Relaxed structures from a DFT study of interstitial Rh in Si (Fd-3m)

They can include metastable forms, forms that only their symmetry keeps from distorting, and reference structures, such as a clean host or a free molecule. Many lattices were held, and may come from another functional. Learned potentials proposed many of the starting structures, and made any amorphous part.

A supercell with the defect (1 Rh and 216 Si atoms, charge -1), relaxed in r2SCAN:
217
Lattice="16.3327 0 0 0 0 16.3327 0 -16.3327 0" pbc="T T T"
Si 0.685 -15.659 0.682
Si 11.574 -15.653 0.676
Si 6.105 -15.634 0.657
Si 3.361 -12.889 0.652
Si 8.847 -12.936 0.681
Si 14.292 -12.932 0.683
Si 0.67 -10.198 0.681
Si 6.13 -10.214 0.682
Si 11.568 -10.211 0.682
Si 3.404 -7.488 0.682
Si 8.847 -7.489 0.68
Si 14.284 -7.48 0.681
Si 0.682 -4.763 0.681
Si 6.124 -4.77 0.676
Si 11.561 -4.757 0.683
Si 3.407 -2.044 0.679
Si 8.824 -2.018 0.703
Si 14.293 -2.043 0.68
Si 4.716 -14.237 1.94
Si 10.216 -14.294 2.036
Si 15.657 -14.293 2.04
Si 2.025 -11.552 2.048
Si 7.482 -11.585 2.046
Si 12.931 -11.57 2.044
Si 4.766 -8.852 2.041
Si 10.208 -8.848 2.044
Si 15.645 -8.839 2.041
Si 2.043 -6.125 2.043
Si 7.487 -6.128 2.04
Si 12.924 -6.119 2.042
Si 4.766 -3.41 2.035
Si 10.199 -3.394 2.042
Si 15.654 -3.402 2.043
Si 2.058 -0.677 2.043
Si 12.933 -0.682 2.04
Si 7.456 -0.648 2.071
Si 3.405 -15.658 3.402
Si 14.293 -15.653 3.402
Si 8.87 -15.634 3.423
Si 0.682 -12.933 3.408
Si 6.126 -12.933 3.402
Si 11.567 -12.93 3.404
Si 3.405 -10.21 3.408
Si 8.845 -10.214 3.397
Si 14.291 -10.208 3.404
Si 0.68 -7.487 3.403
Si 6.125 -7.489 3.403
Si 11.571 -7.489 3.402
Si 3.402 -4.763 3.403
Si 8.851 -4.77 3.403
Si 14.293 -4.767 3.402
Si 6.106 -2.065 3.421
Si 0.686 -2.039 3.395
Si 11.574 -2.047 3.403
Rh 5.885 -15.417 3.642
Si 2.052 -14.299 4.754
Si 12.931 -14.291 4.763
Si 7.587 -14.237 4.812
Si 4.772 -11.579 4.755
Si 10.217 -11.557 4.766
Si 15.653 -11.57 4.763
Si 7.487 -8.852 4.762
Si 2.043 -8.847 4.763
Si 12.935 -8.844 4.764
Si 4.764 -6.125 4.763
Si 10.212 -6.13 4.762
Si 15.65 -6.13 4.764
Si 2.028 -3.412 4.764
Si 7.492 -3.41 4.761
Si 12.936 -3.406 4.762
Si 4.712 -0.782 4.816
Si 10.217 -0.687 4.761
Si 15.658 -0.681 4.761
Si 6.125 -15.658 6.122
Si 11.568 -15.652 6.126
Si 0.682 -15.646 6.122
Si 3.41 -12.938 6.118
Si 14.29 -12.93 6.126
Si 0.684 -10.211 6.125
Si 6.119 -10.21 6.122
Si 11.576 -10.201 6.126
Si 3.402 -7.485 6.125
Si 8.845 -7.488 6.123
Si 14.293 -7.488 6.126
Si 0.672 -4.771 6.125
Si 6.124 -4.763 6.125
Si 11.571 -4.766 6.124
Si 8.848 -2.044 6.12
Si 14.293 -2.04 6.123
Si 8.876 -12.889 6.167
Si 3.36 -2.074 6.167
Si 4.774 -14.299 7.476
Si 10.218 -14.289 7.499
Si 15.653 -14.292 7.485
Si 2.049 -11.577 7.478
Si 7.48 -11.552 7.502
Si 12.931 -11.568 7.487
Si 4.765 -8.847 7.485
Si 10.208 -8.845 7.487
Si 15.655 -8.849 7.485
Si 2.041 -6.125 7.486
Si 7.484 -6.125 7.485
Si 12.931 -6.126 7.486
Si 4.763 -3.412 7.499
Si 10.209 -3.403 7.481
Si 15.651 -3.402 7.486
Si 2.026 -0.673 7.501
Si 7.485 -0.677 7.469
Si 12.932 -0.678 7.485
Si 8.846 -15.659 8.843
Si 14.292 -15.652 8.848
Si 3.406 -15.646 8.845
Si 0.683 -12.931 8.844
Si 6.119 -12.933 8.846
Si 3.403 -10.211 8.844
Si 14.292 -10.208 8.847
Si 0.68 -7.487 8.847
Si 6.124 -7.487 8.848
Si 11.568 -7.485 8.848
Si 8.846 -4.763 8.845
Si 14.29 -4.763 8.848
Si 6.132 -2.04 8.841
Si 11.569 -2.042 8.845
Si 11.576 -12.93 8.855
Si 8.847 -10.198 8.857
Si 3.402 -4.771 8.855
Si 0.672 -2.041 8.856
Si 2.043 -14.292 10.207
Si 7.487 -14.293 10.203
Si 12.935 -14.291 10.211
Si 4.765 -11.57 10.207
Si 10.208 -11.568 10.21
Si 15.655 -11.569 10.206
Si 2.043 -8.849 10.205
Si 7.486 -8.839 10.216
Si 12.93 -8.847 10.208
Si 4.764 -6.13 10.211
Si 10.207 -6.123 10.209
Si 15.652 -6.124 10.208
Si 2.042 -3.402 10.209
Si 7.485 -3.402 10.206
Si 12.928 -3.401 10.209
Si 4.767 -0.681 10.202
Si 10.209 -0.679 10.206
Si 15.646 -0.681 10.214
Si 0.68 -15.652 11.568
Si 6.125 -15.653 11.567
Si 11.572 -15.653 11.567
Si 3.402 -12.93 11.57
Si 8.845 -12.932 11.568
Si 14.292 -12.929 11.568
Si 0.68 -10.208 11.568
Si 6.124 -10.208 11.569
Si 11.568 -10.207 11.571
Si 3.401 -7.488 11.568
Si 8.846 -7.48 11.576
Si 14.29 -7.485 11.57
Si 0.679 -4.763 11.57
Si 6.126 -4.767 11.567
Si 11.567 -4.763 11.571
Si 3.405 -2.04 11.567
Si 8.847 -2.043 11.567
Si 14.285 -2.041 11.575
Si 4.764 -14.291 12.929
Si 10.211 -14.292 12.925
Si 15.649 -14.291 12.925
Si 2.04 -11.568 12.929
Si 7.484 -11.57 12.929
Si 12.93 -11.568 12.93
Si 4.763 -8.844 12.925
Si 10.206 -8.846 12.932
Si 15.652 -8.847 12.93
Si 2.041 -6.126 12.929
Si 7.485 -6.119 12.936
Si 12.929 -6.124 12.931
Si 4.765 -3.406 12.924
Si 10.206 -3.401 12.932
Si 15.651 -3.401 12.932
Si 2.043 -0.678 12.928
Si 7.487 -0.682 12.928
Si 12.925 -0.68 12.935
Si 3.402 -15.652 14.292
Si 8.851 -15.653 14.286
Si 14.293 -15.653 14.288
Si 0.672 -12.93 14.284
Si 6.123 -12.93 14.293
Si 11.57 -12.932 14.29
Si 3.401 -10.201 14.284
Si 8.846 -10.211 14.292
Si 14.289 -10.207 14.292
Si 0.679 -7.485 14.292
Si 6.125 -7.489 14.289
Si 11.567 -7.485 14.293
Si 3.404 -4.766 14.289
Si 8.844 -4.757 14.299
Si 14.289 -4.763 14.293
Si 0.682 -2.042 14.292
Si 6.124 -2.047 14.286
Si 11.562 -2.041 14.298
Si 2.029 -14.289 15.643
Si 7.492 -14.294 15.644
Si 12.935 -14.292 15.649
Si 4.761 -11.557 15.644
Si 4.765 -6.13 15.648
Si 4.766 -0.687 15.643
Si 10.207 -11.574 15.653
Si 15.65 -11.568 15.652
Si 2.041 -8.845 15.652
Si 7.484 -8.849 15.652
Si 12.928 -8.846 15.654
Si 10.206 -6.123 15.654
Si 15.652 -6.123 15.653
Si 2.046 -3.403 15.651
Si 7.485 -3.394 15.661
Si 12.928 -3.401 15.654
Si 10.2 -0.68 15.66
Si 15.654 -0.679 15.651
